Relaxed surfaces of Pb4Rh6O19 (I23)

Miller indices refer to the conventional cell with roughly a = 9.0 Å. A slab's termination, or an adsorbate's site, needn't be the most stable one. Unless it was free, the lattice is the bulk crystal's, which may come from another functional.

A (100) slab with OH added as an adsorbate (1 H, 39 O, 8 Pb and 12 Rh atoms, net moment 0.1 μB), relaxed in RPBE with the first 29 atoms held:
60
Lattice="9.3333 0 0 0 9.3333 0 0 0 24.4812" pbc="T T F"
O 4.69 1.515 5.897
O 4.644 7.818 5.897
Rh 4.667 0 6.843
O 2.741 0.046 7.061
O 6.592 9.288 7.061
O 0 0 7.285
Pb 3.368 3.034 7.591
Pb 5.966 6.299 7.591
Rh 7.827 0.07 8.492
O 4.64 1.31 8.535
O 7.819 2.046 8.512
O 1.514 7.287 8.512
O 4.693 8.023 8.535
Rh 1.506 9.264 8.492
O 1.283 4.634 8.65
O 8.05 4.7 8.65
O 1.55 1.959 8.701
O 7.783 7.374 8.701
Rh 9.327 3.167 8.849
Rh 0.006 6.167 8.849
O 4.667 4.667 8.968
O 0 0 9.802
Rh 4.667 0 10.02
O 6.633 0.167 10.072
O 2.7 9.167 10.072
Pb 6.192 3.337 10.28
Pb 3.142 5.997 10.28
O 9.221 3.111 10.729
O 0.112 6.222 10.729
O 4.552 1.556 11.241
O 4.779 7.775 11.268
Pb 1.515 1.37 11.678
Pb 7.809 8.018 11.724
O 1.959 4.528 11.912
O 7.376 4.84 11.905
Rh 0.002 4.676 11.95
O 4.658 4.695 12.162
O 9.316 0.061 12.979
Rh 4.665 1.48 13.118
O 6.222 2.699 13.235
Rh 4.674 7.811 13.153
O 5.955 0.015 13.332
O 3.388 9.287 13.33
O 3.158 2.609 13.439
O 0.032 6.072 13.406
O 3.133 6.608 13.383
O 9.321 3.377 13.48
Rh 3.179 4.575 13.491
Rh 6.167 4.725 13.486
O 6.181 6.687 13.502
Pb 8.025 1.705 14.378
Pb 1.299 7.845 14.377
O 4.676 4.582 14.709
O 7.423 4.524 14.939
O 1.911 4.568 14.971
Rh 9.321 4.876 15.035
O 0.03 6.376 16.028
H 1.845 3.547 16.222
O 9.305 3.423 16.404
O 1.238 2.965 16.804

A (100) slab (38 O, 8 Pb and 12 Rh atoms), relaxed in RPBE with the first 29 atoms held:
58
Lattice="9.3333 0 0 0 9.3333 0 0 0 24.4812" pbc="T T F"
O 4.69 1.515 5.897
O 4.644 7.818 5.897
Rh 4.667 0 6.843
O 2.741 0.046 7.061
O 6.592 9.288 7.061
O 0 0 7.285
Pb 3.368 3.034 7.591
Pb 5.966 6.299 7.591
Rh 7.827 0.07 8.492
O 4.64 1.31 8.535
O 7.819 2.046 8.512
O 1.514 7.287 8.512
O 4.693 8.023 8.535
Rh 1.506 9.264 8.492
O 1.283 4.634 8.65
O 8.05 4.7 8.65
O 1.55 1.959 8.701
O 7.783 7.374 8.701
Rh 9.327 3.167 8.849
Rh 0.006 6.167 8.849
O 4.667 4.667 8.968
O 0 0 9.802
Rh 4.667 0 10.02
O 6.633 0.167 10.072
O 2.7 9.167 10.072
Pb 6.192 3.337 10.28
Pb 3.142 5.997 10.28
O 9.221 3.111 10.729
O 0.112 6.222 10.729
O 4.557 1.556 11.253
O 4.781 7.778 11.253
Pb 1.527 1.327 11.705
Pb 7.807 8.001 11.701
O 1.967 4.499 11.909
O 7.367 4.833 11.909
Rh 0 4.666 11.962
O 4.667 4.668 12.18
O 9.332 9.331 13.014
Rh 4.66 1.5 13.133
Rh 4.672 7.834 13.132
O 5.948 0.034 13.334
O 6.216 2.708 13.284
O 3.116 6.626 13.281
O 3.38 9.301 13.326
O 9.307 3.356 13.447
O 0.027 5.976 13.447
O 3.151 2.62 13.47
Rh 3.161 4.597 13.49
Rh 6.173 4.737 13.49
O 6.181 6.714 13.471
Pb 8.033 1.631 14.389
Pb 1.298 7.7 14.39
O 4.667 4.666 14.697
O 7.406 4.622 14.923
O 1.928 4.715 14.922
Rh 0 4.664 15.139
O 0.022 3.15 16.085
O 9.308 6.181 16.082

A (100) slab with O2H added as an adsorbate (1 H, 40 O, 8 Pb and 12 Rh atoms, net moment 0.4 μB), relaxed in RPBE with the first 29 atoms held:
61
Lattice="9.3333 0 0 0 9.3333 0 0 0 24.4812" pbc="T T F"
O 4.69 1.515 5.897
O 4.644 7.818 5.897
Rh 4.667 0 6.843
O 2.741 0.046 7.061
O 6.592 9.288 7.061
O 0 0 7.285
Pb 3.368 3.034 7.591
Pb 5.966 6.299 7.591
Rh 7.827 0.07 8.492
O 4.64 1.31 8.535
O 7.819 2.046 8.512
O 1.514 7.287 8.512
O 4.693 8.023 8.535
Rh 1.506 9.264 8.492
O 1.283 4.634 8.65
O 8.05 4.7 8.65
O 1.55 1.959 8.701
O 7.783 7.374 8.701
Rh 9.327 3.167 8.849
Rh 0.006 6.167 8.849
O 4.667 4.667 8.968
O 0 0 9.802
Rh 4.667 0 10.02
O 6.633 0.167 10.072
O 2.7 9.167 10.072
Pb 6.192 3.337 10.28
Pb 3.142 5.997 10.28
O 9.221 3.111 10.729
O 0.112 6.222 10.729
O 4.531 1.549 11.26
O 4.766 7.771 11.25
Pb 1.555 1.406 11.655
Pb 7.847 8.031 11.726
O 1.969 4.507 11.906
O 7.384 4.823 11.912
Rh 0.007 4.677 11.954
O 4.671 4.665 12.164
O 0.057 0.053 12.97
Rh 4.695 1.477 13.137
Rh 4.702 7.809 13.128
O 5.995 0.002 13.286
O 6.226 2.696 13.274
O 3.148 6.616 13.339
O 0.051 6.09 13.406
O 3.429 9.278 13.369
O 3.165 2.6 13.499
O 9.324 3.366 13.484
Rh 3.183 4.585 13.486
Rh 6.172 4.709 13.492
O 6.199 6.687 13.467
Pb 8.118 1.632 14.39
Pb 1.351 7.847 14.383
O 4.68 4.624 14.713
O 1.905 4.632 14.897
O 7.454 4.608 14.911
Rh 0.008 4.86 15.033
H 2.058 2.157 15.187
O 1.478 1.638 15.799
O 0.06 6.288 16.128
O 9.249 3.306 16.423
O 1.09 2.743 16.8

A (100) slab with O2H added as an adsorbate (1 H, 40 O, 8 Pb and 12 Rh atoms, net moment 0.9 μB), relaxed in RPBE with the first 29 atoms held:
61
Lattice="9.3333 0 0 0 9.3333 0 0 0 24.4812" pbc="T T F"
O 4.69 1.515 5.897
O 4.644 7.818 5.897
Rh 4.667 0 6.843
O 2.741 0.046 7.061
O 6.592 9.288 7.061
O 0 0 7.285
Pb 3.368 3.034 7.591
Pb 5.966 6.299 7.591
Rh 7.827 0.07 8.492
O 4.64 1.31 8.535
O 7.819 2.046 8.512
O 1.514 7.287 8.512
O 4.693 8.023 8.535
Rh 1.506 9.264 8.492
O 1.283 4.634 8.65
O 8.05 4.7 8.65
O 1.55 1.959 8.701
O 7.783 7.374 8.701
Rh 9.327 3.167 8.849
Rh 0.006 6.167 8.849
O 4.667 4.667 8.968
O 0 0 9.802
Rh 4.667 0 10.02
O 6.633 0.167 10.072
O 2.7 9.167 10.072
Pb 6.192 3.337 10.28
Pb 3.142 5.997 10.28
O 9.221 3.111 10.729
O 0.112 6.222 10.729
O 4.759 7.751 11.214
O 4.54 1.53 11.308
Pb 1.692 1.452 11.698
Pb 7.908 8.123 11.707
O 1.982 4.448 11.875
Rh 0.011 4.674 11.949
O 7.389 4.831 11.897
O 4.702 4.639 12.193
O 0.13 0.078 13.002
Rh 4.727 7.806 13.085
O 3.166 6.59 13.241
O 6.053 9.3 13.226
Rh 4.736 1.449 13.273
O 6.27 2.705 13.299
O 9.331 3.376 13.447
Rh 3.156 4.57 13.441
O 0.067 5.991 13.429
O 3.455 9.234 13.379
O 3.212 2.622 13.487
Rh 6.232 4.72 13.464
O 6.19 6.678 13.457
Pb 8.118 1.622 14.382
Pb 1.39 7.706 14.369
O 4.678 4.733 14.844
O 1.948 4.736 14.869
O 7.45 4.674 14.895
Rh 0.028 4.684 15.128
O 4.899 1.22 15.416
H 4.688 3.92 15.399
O 0.068 3.174 16.078
O 0.025 6.195 16.08
O 4.715 2.2 16.218

A (100) slab with O2H added as an adsorbate (1 H, 40 O, 8 Pb and 12 Rh atoms, net moment 1.8 μB), relaxed in RPBE with the first 29 atoms held:
61
Lattice="9.3333 0 0 0 9.3333 0 0 0 24.4812" pbc="T T F"
O 4.69 1.515 5.897
O 4.644 7.818 5.897
Rh 4.667 0 6.843
O 2.741 0.046 7.061
O 6.592 9.288 7.061
O 0 0 7.285
Pb 3.368 3.034 7.591
Pb 5.966 6.299 7.591
Rh 7.827 0.07 8.492
O 4.64 1.31 8.535
O 7.819 2.046 8.512
O 1.514 7.287 8.512
O 4.693 8.023 8.535
Rh 1.506 9.264 8.492
O 1.283 4.634 8.65
O 8.05 4.7 8.65
O 1.55 1.959 8.701
O 7.783 7.374 8.701
Rh 9.327 3.167 8.849
Rh 0.006 6.167 8.849
O 4.667 4.667 8.968
O 0 0 9.802
Rh 4.667 0 10.02
O 6.633 0.167 10.072
O 2.7 9.167 10.072
Pb 6.192 3.337 10.28
Pb 3.142 5.997 10.28
O 9.221 3.111 10.729
O 0.112 6.222 10.729
O 4.562 1.564 11.252
O 4.785 7.787 11.252
Pb 7.795 7.933 11.723
Pb 1.476 1.267 11.763
O 1.95 4.514 11.906
Rh 9.326 4.658 11.947
O 7.369 4.822 11.902
O 4.672 4.661 12.155
O 9.248 9.303 13.015
Rh 4.635 1.534 13.132
Rh 4.639 7.866 13.128
O 3.352 0.01 13.307
O 6.189 2.73 13.339
O 3.105 6.642 13.265
O 5.911 0.06 13.356
O 9.29 3.265 13.422
O 3.134 2.658 13.477
Rh 3.165 4.627 13.479
Rh 6.153 4.766 13.484
O 9.307 5.988 13.458
O 6.154 6.736 13.452
Pb 7.995 1.52 14.373
Pb 1.256 7.549 14.51
O 4.651 4.726 14.707
O 7.408 4.727 14.922
O 1.882 4.833 14.906
Rh 9.319 4.508 15.026
O 9.313 3.076 16.106
O 0.023 6.063 16.32
H 8.417 6.256 16.499
O 4.997 7.6 17.31
O 6.188 7.762 17.545
